Relaxed structures: C2/c Pd5B2(201) on Fm-3m TaN(100)

2 cells of Pd5B2(201) on 9 of TaN(100), with [1-1-2] along [011]; the film is strained by +1.7% and −3.8% in the plane and +1.7% along its normal. The learned potential PET-MAD placed the film on the substrate, for up to three pairs of terminations. DFT then relaxed up to 6 Å on each side of the interface, with the rest of the substrate held and the rest of the film rigid, and the same atoms of each slab alone.

The strained slab of C2/c Pd5B2(201) alone (24 B and 60 Pd atoms), relaxed in r2SCAN+rVV10:
84
Lattice="-9.3095 0 0 -3.1032 -9.3095 0 0 0 25.6" pbc="T T F"
Pd -7.362 -7.107 7.253
Pd -5.811 -2.452 7.254
Pd -5.133 -8.569 8.046
Pd -3.581 -3.916 8.047
Pd -2.92 -6.649 8.429
B -8.268 -5.775 8.45
Pd -10.093 -4.727 8.432
Pd -1.369 -1.995 8.428
B -6.717 -1.117 8.447
Pd -8.543 -0.072 8.433
Pd -6.278 -4.922 8.476
Pd -4.726 -0.267 8.476
B -4.981 -6.659 8.688
B -3.43 -2.006 8.688
Pd -9.506 -7.428 8.969
Pd -7.954 -2.772 8.97
B -11.331 -7.976 9.997
Pd -6.733 -7.243 9.953
B -9.78 -3.32 9.995
Pd -5.18 -2.588 9.954
Pd -4.461 -5.441 10.389
Pd -2.909 -0.786 10.388
Pd -4.026 -8.129 10.53
Pd -8.363 -5.026 10.464
Pd -2.474 -3.474 10.529
Pd -6.811 -0.372 10.464
B -7.764 -8.967 10.625
B -6.213 -4.312 10.625
Pd -11.003 -6.11 10.981
Pd -9.452 -1.455 10.981
Pd -8.81 -7.574 11.864
Pd -7.258 -2.919 11.864
B -2.674 -4.705 12.306
B -1.123 -0.05 12.306
Pd -11.476 -8.553 12.425
Pd -6.501 -5.558 12.376
Pd -9.924 -3.898 12.426
Pd -4.949 -0.904 12.376
Pd -6.032 -8.262 12.49
Pd -4.48 -3.608 12.491
B -8.59 -5.62 12.689
B -7.038 -0.965 12.689
Pd -3.815 -6.377 12.974
Pd -2.264 -1.722 12.974
Pd -10.423 -6.212 13.769
Pd -8.871 -1.557 13.769
B -5.593 -6.932 14.103
B -4.041 -2.278 14.103
Pd -9.758 -9.05 14.431
Pd -4.175 -8.668 14.446
Pd -7.723 -7.064 14.352
Pd -8.206 -4.395 14.431
Pd -2.623 -4.013 14.446
Pd -6.171 -2.409 14.352
B -11.475 -7.841 14.613
B -9.924 -3.187 14.613
Pd -5.441 -5.01 14.937
Pd -3.889 -0.355 14.937
Pd -3.23 -6.382 15.81
Pd -1.679 -1.727 15.81
B -8.023 -8.2 16.141
B -6.471 -3.545 16.141
Pd -5.886 -7.533 16.244
Pd -4.334 -2.878 16.244
Pd -9.723 -6.989 16.278
Pd -8.172 -2.334 16.278
Pd -11.661 -8.894 16.577
Pd -10.109 -4.24 16.577
B -4.394 -9.244 16.902
B -2.843 -4.589 16.902
Pd -7.375 -5.149 17.138
Pd -5.823 -0.494 17.138
B -9.266 -5.762 17.857
Pd -4.718 -5.03 17.921
B -7.714 -1.107 17.857
Pd -3.166 -0.375 17.921
B -6.019 -6.606 18.128
B -4.467 -1.951 18.128
Pd -7.919 -7.452 18.279
Pd -11.292 -5.954 18.312
Pd -6.367 -2.798 18.279
Pd -9.741 -1.299 18.312
Pd -4.272 -7.742 18.387
Pd -2.721 -3.087 18.387
